Relaxed crystal structures

Sr6Rh5O15 (R32), relaxed in r2SCAN:
{"group": "R32", "cell": {"a": 9.665, "c": 13.068}, "sites": [["Sr", "9d", 0.6443, 0, 0], ["Sr", "9e", 0.3187, 0, 0.5], ["Rh", "3a", 0, 0, 0], ["Rh", "6c", 0, 0, 0.2082], ["Rh", "6c", 0, 0, 0.4028], ["O", "9e", 0.8362, 0, 0.5], ["O", "18f", 0.0177, 0.1744, 0.6919], ["O", "18f", 0.043, 0.872, 0.1073]]}
